Relaxed structures from a DFT study of Ni on Si's site at the C core of the basal 30° Shockley partial in SiC (P63mc)

They can include metastable forms and reference structures, such as a clean host or a free molecule. Learned potentials proposed many of the starting structures, and made any amorphous part.

The defect in the dipole's cell (C448NiSi447, charge -1, net moment 1 μB), relaxed in r2SCAN:
896
Lattice="19.1785 -20.1684 -0.681 18.2296 20.1684 0.7312 0 0 12.3107" pbc="T T T"
Si 20.816 -2.199 0.129
C 15.393 -0.327 0.077
C 17.27 -17.957 0.196
Si 20.842 -17.335 0.203
C 20.896 -5.353 0.24
Si 19.103 -4.728 0.225
C 19.051 -2.833 0.152
C 24.431 -2.8 0.184
Si 15.485 -2.215 0.182
Si 26.208 -2.137 0.197
C 15.553 -15.434 0.287
C 20.889 -15.443 0.255
Si 19.117 -14.81 0.263
C 19.142 -12.914 0.292
C 24.504 -12.929 0.321
Si 15.586 -12.287 0.324
Si 20.928 -12.292 0.294
C 15.592 -10.403 0.323
C 20.933 -10.399 0.304
Si 17.369 -9.771 0.301
Si 22.715 -9.764 0.326
C 12.032 -7.891 0.349
C 17.361 -7.878 0.282
C 22.706 -7.861 0.319
Si 15.58 -7.258 0.294
Si 20.918 -7.244 0.283
C 15.56 -5.373 0.264
Si 13.777 -4.749 0.3
Si 24.473 -4.697 0.278
C 13.737 -2.857 0.259
Si 10.216 -2.272 0.292
C 13.806 -12.903 0.363
C 10.257 -10.391 0.423
C 26.288 -10.404 0.389
Si 12.036 -9.772 0.372
Si 10.251 -7.281 0.409
Si 26.285 -7.213 0.395
C 10.246 -5.412 0.409
C 26.28 -5.299 0.36
Si 28.071 -9.77 0.456
C 28.066 -7.855 0.48
Si 8.476 -4.778 0.493
Si 29.895 -4.699 0.546
C 8.474 -2.906 0.531
C 31.673 -5.35 0.599
C 29.939 -2.801 0.605
Ni 8.75 0.178 0.638
C 3.217 -2.847 0.669
Si 5 -2.222 0.653
Si 31.754 -2.192 0.692
C 5.073 -0.332 0.764
C 31.88 -0.297 0.839
Si 3.333 0.309 0.785
Si 35.422 0.321 0.841
Si 30.143 0.344 0.911
C 3.429 2.2 0.886
C 30.202 2.243 1.026
Si 7.093 2.75 0.981
Si 33.741 2.845 0.964
C 7.096 4.676 1.015
Si 5.314 5.328 0.976
Si 7.114 7.856 1.048
C 8.888 2.161 1.085
Si 28.481 2.972 1.142
Si 10.694 5.292 1.134
Si 32.019 5.375 1.069
C 10.691 7.213 1.132
C 28.491 4.827 1.162
Si 26.711 5.421 1.239
C 26.709 7.297 1.23
Si 12.471 7.852 1.211
Si 28.488 7.906 1.17
C 12.465 9.755 1.22
Si 24.926 10.4 1.225
C 24.928 12.278 1.219
C 24.999 2.252 1.315
C 12.498 4.686 1.265
C 23.183 4.752 1.321
Si 16.076 5.349 1.329
Si 21.404 5.372 1.342
C 16.053 7.247 1.286
C 21.384 7.264 1.309
Si 17.827 7.876 1.305
Si 23.154 7.897 1.283
C 17.818 9.765 1.293
C 23.149 9.775 1.264
Si 14.248 10.389 1.264
Si 19.597 10.399 1.292
C 14.253 12.291 1.284
C 19.603 12.292 1.299
Si 12.472 12.923 1.251
Si 17.828 12.915 1.309
Si 23.158 12.908 1.268
C 17.852 14.804 1.341
C 23.172 14.786 1.3
Si 16.081 15.438 1.341
Si 21.411 15.431 1.338
Si 25.073 0.352 1.436
C 14.342 2.193 1.421
C 19.707 2.216 1.426
Si 12.52 2.786 1.357
Si 17.917 2.837 1.425
Si 23.223 2.865 1.37
C 17.866 4.726 1.358
C 16.131 17.334 1.403
Si 17.923 17.964 1.42
C 23.342 -0.297 1.524
Si 19.805 0.321 1.531
C 18.001 19.859 1.5
C 18.058 -0.321 1.569
Si 14.435 0.301 1.584
C 19.931 -17.959 1.727
Si 18.169 -17.329 1.743
C 16.391 -2.844 1.721
C 21.729 -2.823 1.692
Si 18.147 -2.209 1.679
Si 23.5 -2.182 1.687
C 12.637 -0.343 1.665
C 18.216 -15.439 1.797
Si 16.448 -14.805 1.825
Si 21.795 -14.815 1.804
C 21.819 -12.915 1.833
Si 18.253 -12.29 1.835
C 18.26 -10.401 1.839
Si 20.039 -9.768 1.839
C 14.692 -7.878 1.842
C 20.03 -7.872 1.824
Si 18.246 -7.252 1.814
C 18.224 -5.364 1.775
C 23.581 -5.335 1.819
Si 16.438 -4.736 1.784
Si 21.781 -4.718 1.773
C 27.206 -2.721 1.816
Si 12.812 -2.223 1.785
C 16.471 -12.912 1.854
Si 12.924 -12.273 1.912
Si 23.609 -12.297 1.856
C 12.927 -10.397 1.903
C 23.61 -10.397 1.872
Si 14.701 -9.768 1.864
Si 25.395 -9.762 1.918
C 25.387 -7.848 1.923
Si 12.909 -7.259 1.876
Si 23.597 -7.231 1.862
C 12.888 -5.372 1.855
Si 11.105 -4.74 1.925
Si 27.191 -4.655 1.905
C 11.05 -2.81 1.917
Si 9.364 -9.772 1.97
C 9.361 -7.898 1.954
Si 7.587 -7.273 2.017
Si 28.965 -7.224 2.037
C 7.594 -5.402 2.039
C 28.975 -5.317 2.053
Si 5.837 -4.744 2.103
Si 7.65 -2.206 2.108
Si 29.052 -2.159 2.145
Si 32.581 -4.722 2.162
C 5.868 -2.857 2.166
C 32.631 -2.825 2.23
Si 2.348 -2.208 2.22
Si 34.432 -2.201 2.269
C 2.416 -0.314 2.301
C 7.734 -0.333 2.267
Si 0.668 0.318 2.322
Si 6.008 0.292 2.313
Si 27.635 0.55 2.348
C 34.52 -0.306 2.369
Si 32.763 0.329 2.404
Si 4.347 2.822 2.444
C 29.274 -0.293 2.456
C 6.114 2.182 2.473
C 32.845 2.22 2.498
C 4.393 4.717 2.498
Si 9.779 2.746 2.646
Si 31.093 2.862 2.567
C 31.126 4.75 2.614
Si 8.005 5.308 2.573
C 8.009 7.225 2.594
C 27.62 2.369 2.705
C 9.8 4.67 2.656
Si 29.371 5.419 2.693
C 29.377 7.296 2.701
Si 9.794 7.848 2.661
C 9.788 9.757 2.685
Si 11.569 10.392 2.75
Si 25.852 2.918 2.824
C 25.828 4.791 2.797
Si 13.393 5.33 2.804
Si 24.055 5.397 2.844
C 13.376 7.234 2.766
C 24.044 7.281 2.82
Si 15.153 7.866 2.813
Si 20.493 7.884 2.846
Si 25.818 7.904 2.775
C 15.144 9.76 2.809
C 20.486 9.769 2.829
C 25.815 9.777 2.756
Si 16.925 10.394 2.83
Si 22.262 10.402 2.808
C 11.569 12.302 2.775
C 16.932 12.291 2.844
C 22.266 12.288 2.81
Si 15.153 12.916 2.833
Si 20.495 12.915 2.839
C 11.613 2.149 2.906
C 22.357 2.23 2.929
Si 15.238 2.824 2.948
C 15.192 4.715 2.869
C 20.528 4.736 2.893
Si 18.745 5.361 2.89
C 18.721 7.255 2.851
C 15.178 14.808 2.864
C 20.515 14.8 2.871
Si 18.749 15.436 2.89
C 18.793 17.329 2.949
C 26.054 -0.247 2.989
Si 22.445 0.335 3.044
C 17.039 2.207 2.973
Si 20.577 2.847 2.951
C 15.396 -0.332 3.117
C 20.7 -0.311 3.089
Si 17.143 0.311 3.08
C 19.049 -2.834 3.232
Si 15.484 -2.219 3.245
Si 20.813 -2.199 3.209
C 17.27 -17.956 3.273
Si 20.836 -17.332 3.28
C 20.887 -15.44 3.333
Si 19.115 -14.809 3.341
C 15.56 -5.374 3.338
C 20.895 -5.354 3.319
Si 19.103 -4.728 3.303
C 13.735 -2.862 3.312
C 24.448 -2.787 3.26
Si 26.236 -2.118 3.28
Si 11.771 0.266 3.277
C 15.553 -15.434 3.364
C 13.807 -12.903 3.44
C 19.141 -12.913 3.37
C 24.5 -12.922 3.399
Si 15.586 -12.287 3.4
Si 20.927 -12.29 3.372
C 15.592 -10.403 3.397
C 20.932 -10.398 3.382
Si 12.036 -9.771 3.447
Si 17.369 -9.771 3.378
Si 22.715 -9.765 3.404
C 12.031 -7.89 3.426
C 17.361 -7.878 3.358
C 22.705 -7.862 3.397
Si 15.58 -7.258 3.371
Si 20.918 -7.245 3.362
C 26.282 -5.299 3.436
Si 13.777 -4.752 3.371
Si 24.479 -4.69 3.355
C 10.257 -10.389 3.501
C 26.288 -10.402 3.468
Si 28.071 -9.768 3.533
Si 10.25 -7.279 3.475
Si 26.285 -7.212 3.471
C 10.244 -5.409 3.476
C 28.067 -7.854 3.558
Si 8.471 -4.776 3.573
Si 29.893 -4.7 3.628
C 8.465 -2.905 3.632
Si 10.216 -2.299 3.576
C 31.672 -5.35 3.677
C 3.214 -2.845 3.742
C 29.935 -2.803 3.695
Si 4.994 -2.213 3.722
Si 31.749 -2.187 3.777
C 5.049 -0.323 3.821
Si 8.566 0.277 3.836
C 31.86 -0.293 3.935
Si 3.316 0.314 3.852
Si 35.423 0.321 3.92
Si 30.103 0.352 4.007
C 3.421 2.205 3.961
Si 7.037 2.804 4.042
Si 33.741 2.846 4.041
C 8.815 2.152 4.117
C 30.205 2.24 4.11
C 7.082 4.7 4.09
Si 5.302 5.342 4.052
Si 32.019 5.375 4.147
Si 7.113 7.859 4.126
C 10.202 -0.494 4.151
Si 28.475 2.928 4.229
C 28.487 4.803 4.244
Si 10.702 5.307 4.212
C 10.694 7.222 4.213
Si 28.487 7.908 4.248
C 12.506 4.695 4.338
Si 26.713 5.415 4.317
C 26.71 7.294 4.307
Si 12.474 7.855 4.29
C 12.466 9.757 4.298
C 23.15 9.775 4.341
Si 14.249 10.391 4.342
Si 24.926 10.401 4.301
C 24.928 12.281 4.295
Si 12.472 12.923 4.329
Si 23.158 12.911 4.343
C 24.999 2.261 4.389
Si 12.538 2.799 4.427
Si 23.224 2.866 4.445
C 17.865 4.725 4.436
C 23.183 4.753 4.398
Si 16.075 5.348 4.407
Si 21.405 5.373 4.419
C 16.052 7.246 4.364
C 21.384 7.264 4.386
Si 17.827 7.876 4.383
Si 23.154 7.897 4.36
C 17.818 9.765 4.371
Si 19.596 10.399 4.37
C 14.253 12.292 4.362
C 19.603 12.291 4.378
Si 17.828 12.915 4.387
C 17.852 14.804 4.419
C 23.172 14.792 4.372
Si 16.081 15.438 4.419
Si 21.409 15.433 4.413
Si 25.113 0.369 4.497
C 14.361 2.194 4.494
C 19.705 2.215 4.505
Si 17.915 2.835 4.503
C 16.131 17.333 4.481
Si 17.923 17.964 4.499
C 18.04 -0.32 4.646
C 23.363 -0.289 4.585
Si 14.531 0.299 4.65
Si 19.795 0.32 4.609
C 18.001 19.859 4.58
C 12.841 -0.363 4.728
C 19.931 -17.959 4.806
Si 18.168 -17.329 4.822
Si 21.783 -4.717 4.85
C 16.381 -2.842 4.798
C 21.733 -2.82 4.766
Si 18.14 -2.208 4.756
Si 23.505 -2.174 4.76
C 18.215 -15.439 4.875
Si 16.447 -14.805 4.903
Si 21.791 -14.812 4.882
C 16.47 -12.911 4.932
C 21.817 -12.913 4.911
Si 18.253 -12.29 4.913
Si 23.608 -12.295 4.935
C 18.259 -10.401 4.917
Si 14.707 -9.775 4.941
Si 20.039 -9.768 4.917
C 14.704 -7.892 4.919
C 20.029 -7.872 4.902
Si 18.245 -7.252 4.891
Si 23.598 -7.231 4.939
C 12.925 -5.417 4.932
C 18.221 -5.363 4.853
C 23.582 -5.335 4.893
Si 16.434 -4.736 4.862
C 27.197 -2.731 4.898
Si 12.867 -2.256 4.862
Si 12.925 -12.273 4.989
C 12.928 -10.396 4.98
C 23.61 -10.396 4.951
Si 9.365 -9.768 5.048
Si 25.395 -9.761 4.997
C 9.364 -7.89 5.031
C 25.388 -7.847 5.001
Si 12.928 -7.283 4.953
Si 11.149 -4.831 5.001
Si 27.188 -4.658 4.983
C 11.162 -3.003 4.994
Si 7.587 -7.274 5.094
Si 28.965 -7.226 5.115
C 7.588 -5.403 5.116
C 28.973 -5.321 5.132
Si 5.828 -4.751 5.18
Si 32.583 -4.723 5.239
C 5.84 -2.867 5.243
Si 7.6 -2.239 5.191
Si 29.022 -2.148 5.224
C 32.636 -2.827 5.306
Si 2.352 -2.207 5.298
Si 34.434 -2.201 5.346
C 7.61 -0.351 5.312
C 2.425 -0.313 5.385
C 34.527 -0.306 5.445
Si 0.671 0.318 5.403
Si 5.923 0.302 5.382
C 29.162 -0.262 5.517
Si 32.775 0.331 5.474
C 6.098 2.191 5.544
Si 4.334 2.83 5.522
C 32.849 2.221 5.576
Si 31.098 2.864 5.641
C 4.388 4.722 5.575
Si 8.005 5.309 5.649
Si 9.796 2.741 5.701
C 9.8 4.658 5.718
C 31.127 4.752 5.691
C 8.01 7.224 5.672
Si 9.794 7.85 5.74
C 27.591 2.372 5.778
Si 29.372 5.421 5.762
C 13.376 7.232 5.845
C 29.378 7.297 5.775
C 9.787 9.758 5.764
C 25.816 9.778 5.832
Si 11.57 10.393 5.828
C 10.241 -0.513 5.892
Si 25.838 2.929 5.899
C 15.192 4.715 5.95
C 25.822 4.797 5.876
Si 13.394 5.328 5.885
Si 24.051 5.401 5.921
C 18.722 7.255 5.928
C 24.043 7.284 5.897
Si 15.154 7.866 5.892
Si 20.494 7.884 5.923
Si 25.818 7.905 5.852
C 15.144 9.76 5.887
C 20.486 9.77 5.907
Si 16.925 10.394 5.908
Si 22.262 10.403 5.885
C 11.569 12.302 5.853
C 16.931 12.291 5.921
C 22.268 12.291 5.886
Si 15.153 12.915 5.911
Si 20.496 12.916 5.916
C 15.178 14.807 5.942
C 20.516 14.801 5.949
C 25.948 -0.285 6.046
C 11.641 2.157 5.957
C 22.361 2.23 6.006
Si 15.237 2.823 6.029
Si 20.579 2.847 6.028
C 20.529 4.735 5.969
Si 18.746 5.36 5.967
Si 18.75 15.437 5.968
C 18.795 17.331 6.028
Si 22.457 0.335 6.111
Si 27.59 0.554 6.142
C 17.039 2.207 6.055
C 15.398 -0.329 6.227
C 20.707 -0.311 6.161
Si 11.867 0.266 6.184
Si 17.145 0.312 6.178
C 19.051 -2.833 6.307
C 24.431 -2.8 6.339
Si 15.489 -2.218 6.335
Si 20.816 -2.199 6.284
C 17.27 -17.957 6.352
Si 20.838 -17.334 6.359
C 15.553 -15.434 6.443
C 20.888 -15.442 6.411
Si 19.116 -14.81 6.419
C 19.141 -12.913 6.448
C 17.362 -7.879 6.437
Si 15.582 -7.26 6.449
Si 20.918 -7.245 6.439
C 15.562 -5.375 6.418
C 20.896 -5.353 6.395
Si 19.103 -4.728 6.38
Si 24.472 -4.697 6.434
C 13.743 -2.863 6.41
Si 26.208 -2.137 6.352
C 13.806 -12.903 6.518
C 24.503 -12.927 6.476
Si 15.586 -12.288 6.48
Si 20.927 -12.291 6.451
C 15.593 -10.404 6.478
C 20.932 -10.398 6.46
C 26.288 -10.403 6.546
Si 12.037 -9.773 6.527
Si 17.369 -9.772 6.457
Si 22.715 -9.764 6.483
C 12.033 -7.893 6.504
C 22.706 -7.861 6.474
C 26.28 -5.299 6.515
Si 13.78 -4.755 6.454
Si 10.247 -2.318 6.471
C 10.257 -10.391 6.578
Si 28.071 -9.769 6.612
C 28.066 -7.855 6.636
Si 10.252 -7.284 6.563
Si 26.284 -7.212 6.551
C 10.248 -5.417 6.561
Si 8.478 -4.783 6.641
Si 29.895 -4.699 6.701
C 8.486 -2.908 6.679
C 31.673 -5.35 6.755
C 3.217 -2.845 6.824
C 29.939 -2.801 6.761
Si 4.998 -2.22 6.809
Si 31.754 -2.192 6.848
Si 8.662 0.247 6.752
C 5.068 -0.328 6.92
Si 3.325 0.311 6.944
C 31.88 -0.297 6.995
Si 35.421 0.321 6.999
C 3.425 2.203 7.042
Si 30.143 0.344 7.067
Si 7.053 2.783 7.111
Si 33.741 2.845 7.12
Si 5.307 5.334 7.13
C 8.851 2.115 7.163
C 30.203 2.243 7.182
C 7.092 4.684 7.164
Si 32.018 5.375 7.225
Si 7.114 7.857 7.205
Si 28.481 2.972 7.297
C 28.491 4.827 7.318
Si 10.698 5.295 7.29
C 10.691 7.213 7.289
Si 28.488 7.905 7.325
C 12.501 4.687 7.418
Si 26.71 5.421 7.395
C 16.054 7.247 7.441
C 26.709 7.297 7.385
Si 12.472 7.853 7.367
Si 23.154 7.897 7.438
C 12.465 9.755 7.375
C 17.818 9.765 7.449
C 23.149 9.775 7.419
Si 14.248 10.39 7.42
Si 19.597 10.399 7.448
Si 24.926 10.4 7.379
C 14.253 12.291 7.44
C 24.928 12.279 7.372
Si 12.472 12.923 7.407
Si 23.158 12.91 7.422
C 24.999 2.252 7.47
Si 12.526 2.787 7.508
Si 23.223 2.865 7.526
C 17.867 4.726 7.513
C 23.183 4.752 7.476
Si 16.077 5.35 7.484
Si 21.404 5.372 7.497
C 21.384 7.264 7.464
Si 17.828 7.876 7.461
C 19.603 12.292 7.455
Si 17.828 12.915 7.465
C 17.852 14.804 7.497
C 23.173 14.79 7.453
Si 16.081 15.438 7.497
Si 21.41 15.432 7.493
Si 25.073 0.352 7.591
C 14.346 2.191 7.574
C 19.708 2.216 7.581
Si 17.919 2.837 7.58
C 16.131 17.334 7.559
Si 17.922 17.964 7.577
C 18.061 -0.321 7.723
C 23.342 -0.297 7.68
Si 14.458 0.298 7.74
Si 19.807 0.321 7.686
C 18 19.859 7.661
C 21.729 -2.822 7.847
Si 18.148 -2.209 7.834
Si 23.5 -2.182 7.843
C 12.679 -0.354 7.819
C 19.934 -17.96 7.885
Si 18.171 -17.33 7.9
C 18.225 -5.364 7.931
Si 16.439 -4.738 7.94
Si 21.781 -4.718 7.929
C 16.393 -2.845 7.876
Si 12.83 -2.236 7.941
C 18.217 -15.44 7.953
Si 16.449 -14.806 7.981
Si 21.798 -14.819 7.96
C 16.472 -12.913 8.01
C 21.82 -12.918 7.988
Si 18.254 -12.291 7.991
Si 23.61 -12.298 8.013
C 18.26 -10.402 7.995
C 23.61 -10.398 8.029
Si 14.703 -9.771 8.019
Si 20.039 -9.769 7.995
C 14.696 -7.882 7.997
C 20.03 -7.872 7.98
Si 12.914 -7.266 8.031
Si 18.247 -7.252 7.969
Si 23.597 -7.232 8.018
C 12.897 -5.383 8.01
C 23.581 -5.335 7.975
C 27.206 -2.721 7.972
Si 12.924 -12.275 8.067
C 12.928 -10.398 8.058
Si 9.364 -9.774 8.125
Si 25.395 -9.763 8.075
C 9.363 -7.901 8.109
C 25.387 -7.848 8.079
Si 11.116 -4.764 8.081
Si 27.191 -4.655 8.06
C 11.076 -2.849 8.072
Si 7.588 -7.278 8.17
Si 28.965 -7.225 8.193
C 7.596 -5.408 8.19
C 28.975 -5.317 8.209
Si 5.839 -4.751 8.258
Si 32.581 -4.722 8.318
C 5.875 -2.861 8.318
Si 7.666 -2.258 8.264
Si 29.051 -2.159 8.301
C 7.824 -0.371 8.345
C 32.631 -2.825 8.386
Si 2.35 -2.208 8.376
Si 34.431 -2.201 8.425
Si 6.035 0.28 8.447
C 2.424 -0.314 8.463
C 34.519 -0.306 8.526
Si 0.672 0.318 8.481
Si 27.635 0.55 8.503
C 29.274 -0.293 8.611
Si 32.763 0.33 8.56
C 6.13 2.171 8.618
Si 4.353 2.814 8.599
C 32.845 2.22 8.654
Si 31.093 2.862 8.723
C 4.398 4.71 8.653
Si 8.004 5.301 8.73
C 8.009 7.219 8.749
Si 9.782 2.718 8.795
C 9.794 4.642 8.794
C 31.126 4.75 8.77
Si 29.371 5.419 8.849
Si 9.794 7.846 8.818
C 9.787 9.755 8.841
C 27.62 2.369 8.86
C 13.377 7.232 8.921
C 29.377 7.296 8.856
Si 25.818 7.904 8.93
C 25.815 9.776 8.91
Si 11.569 10.391 8.905
C 11.569 12.301 8.931
C 11.618 2.137 9.047
Si 25.852 2.918 8.979
C 15.193 4.715 9.024
C 20.528 4.736 9.048
C 25.828 4.791 8.952
Si 13.394 5.329 8.96
Si 18.745 5.361 9.045
Si 24.054 5.397 8.999
C 18.722 7.255 9.006
C 24.043 7.281 8.975
Si 15.154 7.866 8.969
Si 20.493 7.884 9.001
C 15.144 9.76 8.964
C 20.486 9.769 8.985
Si 16.925 10.394 8.986
Si 22.262 10.402 8.963
C 16.931 12.291 8.999
C 22.267 12.288 8.963
Si 15.152 12.915 8.988
Si 20.496 12.915 8.994
C 15.177 14.808 9.02
C 20.516 14.8 9.026
Si 18.75 15.436 9.045
C 26.054 -0.247 9.145
C 17.041 2.207 9.128
C 22.357 2.23 9.084
Si 15.24 2.824 9.103
Si 20.577 2.847 9.106
C 18.794 17.33 9.105
C 20.699 -0.311 9.245
Si 17.151 0.311 9.237
Si 22.445 0.335 9.2
C 15.409 -0.333 9.274
C 17.271 -17.957 9.429
Si 20.847 -17.337 9.437
C 19.049 -2.833 9.388
C 24.448 -2.787 9.415
Si 15.489 -2.22 9.402
Si 20.813 -2.199 9.365
Si 26.236 -2.118 9.436
Si 11.81 0.25 9.405
C 15.554 -15.434 9.519
C 20.892 -15.445 9.489
Si 19.118 -14.812 9.497
C 19.143 -12.915 9.526
Si 20.929 -12.293 9.528
C 20.933 -10.4 9.538
Si 17.369 -9.772 9.534
C 17.362 -7.879 9.513
Si 15.582 -7.26 9.526
Si 20.918 -7.245 9.517
C 15.562 -5.375 9.494
C 20.895 -5.354 9.474
Si 13.78 -4.755 9.528
Si 19.103 -4.728 9.459
Si 24.479 -4.69 9.511
C 13.743 -2.866 9.471
C 13.807 -12.904 9.596
C 24.502 -12.928 9.554
Si 15.586 -12.288 9.556
C 15.593 -10.404 9.553
C 26.289 -10.405 9.623
Si 12.037 -9.774 9.603
Si 22.715 -9.766 9.56
C 12.035 -7.895 9.582
C 22.705 -7.863 9.552
Si 10.254 -7.288 9.633
Si 26.285 -7.213 9.627
C 10.252 -5.422 9.634
C 26.282 -5.299 9.591
C 10.257 -10.39 9.657
Si 28.071 -9.77 9.689
C 28.067 -7.855 9.713
Si 8.479 -4.799 9.726
Si 10.235 -2.331 9.704
C 31.672 -5.35 9.833
Si 29.893 -4.7 9.784
C 8.482 -2.94 9.778
C 3.22 -2.846 9.895
C 29.935 -2.803 9.851
Si 5.006 -2.224 9.88
Si 31.748 -2.187 9.932
C 5.102 -0.332 9.971
Si 8.614 0.237 10.003
Si 3.347 0.308 10.007
C 31.859 -0.293 10.091
Si 35.424 0.321 10.075
C 3.438 2.198 10.119
C 10.255 -0.525 10.207
Si 30.102 0.352 10.162
Si 7.053 2.784 10.203
Si 33.742 2.846 10.196
C 7.088 4.685 10.246
Si 5.309 5.333 10.21
C 8.824 2.12 10.262
C 30.205 2.24 10.266
Si 32.02 5.375 10.302
Si 7.114 7.854 10.283
Si 28.475 2.928 10.384
C 28.487 4.803 10.399
Si 10.696 5.287 10.369
C 10.691 7.209 10.364
Si 12.471 7.85 10.444
Si 28.487 7.907 10.403
C 24.929 12.279 10.45
C 24.999 2.261 10.544
C 12.505 4.689 10.489
Si 26.713 5.415 10.473
C 16.052 7.246 10.519
C 21.384 7.264 10.542
C 26.71 7.294 10.463
Si 17.827 7.875 10.539
Si 23.154 7.897 10.516
C 12.465 9.753 10.453
C 17.818 9.765 10.526
C 23.15 9.775 10.497
Si 14.248 10.389 10.497
Si 19.596 10.399 10.525
Si 24.927 10.4 10.457
C 14.253 12.291 10.517
C 19.603 12.291 10.533
Si 12.472 12.922 10.484
Si 17.828 12.915 10.543
Si 23.158 12.907 10.497
C 23.173 14.786 10.525
C 14.362 2.195 10.646
Si 12.536 2.795 10.58
Si 23.224 2.866 10.601
C 17.865 4.725 10.592
C 23.183 4.753 10.553
Si 16.075 5.348 10.562
Si 21.404 5.373 10.574
C 17.852 14.804 10.575
Si 16.082 15.438 10.574
Si 21.412 15.431 10.568
C 16.132 17.333 10.636
C 23.363 -0.289 10.74
Si 25.112 0.37 10.652
C 19.705 2.215 10.66
Si 17.915 2.835 10.659
Si 17.924 17.964 10.654
C 18.002 19.858 10.736
C 18.042 -0.319 10.805
Si 14.538 0.301 10.805
Si 19.796 0.32 10.766
C 21.733 -2.82 10.922
Si 18.14 -2.208 10.913
Si 23.505 -2.174 10.915
C 12.855 -0.36 10.877
C 19.936 -17.961 10.96
Si 18.172 -17.331 10.977
C 18.217 -15.44 11.03
Si 21.799 -14.819 11.038
Si 18.245 -7.252 11.047
C 18.221 -5.363 11.009
C 23.582 -5.335 11.049
Si 16.434 -4.735 11.019
Si 21.783 -4.717 11.005
C 16.381 -2.841 10.956
Si 12.866 -2.252 11.017
Si 16.449 -14.806 11.059
C 16.471 -12.912 11.088
C 21.82 -12.918 11.066
Si 12.925 -12.273 11.144
Si 18.253 -12.291 11.069
Si 23.61 -12.299 11.091
C 12.929 -10.397 11.136
C 18.259 -10.402 11.073
C 23.611 -10.398 11.106
Si 14.707 -9.775 11.097
Si 20.039 -9.769 11.072
C 14.705 -7.893 11.075
C 20.029 -7.872 11.057
Si 12.929 -7.283 11.109
Si 23.598 -7.231 11.094
C 12.926 -5.417 11.089
Si 27.188 -4.658 11.139
C 11.163 -3.003 11.15
C 27.197 -2.731 11.053
Si 9.366 -9.77 11.204
Si 25.395 -9.762 11.152
C 9.365 -7.892 11.189
C 25.388 -7.848 11.156
Si 11.15 -4.831 11.162
Si 7.588 -7.277 11.252
Si 28.965 -7.226 11.27
C 7.59 -5.409 11.274
C 28.973 -5.321 11.287
Si 5.826 -4.763 11.337
Si 7.604 -2.279 11.331
Si 32.583 -4.724 11.394
C 5.837 -2.888 11.398
Si 29.022 -2.148 11.38
C 7.648 -0.439 11.409
C 32.636 -2.828 11.461
Si 2.357 -2.209 11.453
Si 34.434 -2.201 11.501
C 2.438 -0.315 11.534
C 34.527 -0.306 11.599
Si 0.679 0.316 11.555
Si 5.99 0.283 11.568
Si 32.775 0.331 11.629
C 29.162 -0.262 11.672
C 6.129 2.171 11.71
C 32.849 2.221 11.731
Si 4.358 2.816 11.684
C 4.397 4.712 11.732
C 10.243 -0.491 11.848
Si 31.097 2.864 11.796
C 31.127 4.752 11.847
Si 8.01 5.295 11.811
C 8.01 7.217 11.828
C 27.591 2.372 11.934
Si 9.79 2.686 11.892
C 9.801 4.64 11.873
Si 29.372 5.421 11.918
C 29.378 7.297 11.931
Si 9.793 7.844 11.894
C 9.787 9.755 11.918
C 25.822 4.798 12.032
Si 13.39 5.324 12.041
C 13.374 7.229 11.999
Si 15.152 7.864 12.047
Si 25.818 7.905 12.007
C 15.144 9.759 12.042
C 25.816 9.778 11.988
Si 11.569 10.391 11.983
Si 22.262 10.403 12.041
C 11.569 12.3 12.008
C 22.268 12.29 12.042
C 11.649 2.161 12.11
Si 25.838 2.929 12.054
C 15.19 4.714 12.105
C 20.529 4.735 12.125
Si 18.746 5.36 12.122
Si 24.051 5.401 12.077
C 18.722 7.255 12.084
C 24.042 7.284 12.053
Si 20.494 7.884 12.079
C 20.486 9.77 12.062
Si 16.925 10.394 12.063
C 16.931 12.29 12.077
Si 15.153 12.915 12.066
Si 20.496 12.915 12.072
C 15.178 14.807 12.097
C 20.517 14.801 12.103
Si 18.751 15.437 12.123
C 25.948 -0.285 12.201
C 17.037 2.207 12.21
C 22.361 2.23 12.161
Si 15.234 2.824 12.184
Si 20.579 2.847 12.183
C 18.797 17.33 12.182
C 20.707 -0.311 12.318
Si 11.845 0.28 12.313
Si 17.142 0.312 12.336
Si 22.457 0.335 12.267
Si 27.59 0.554 12.297
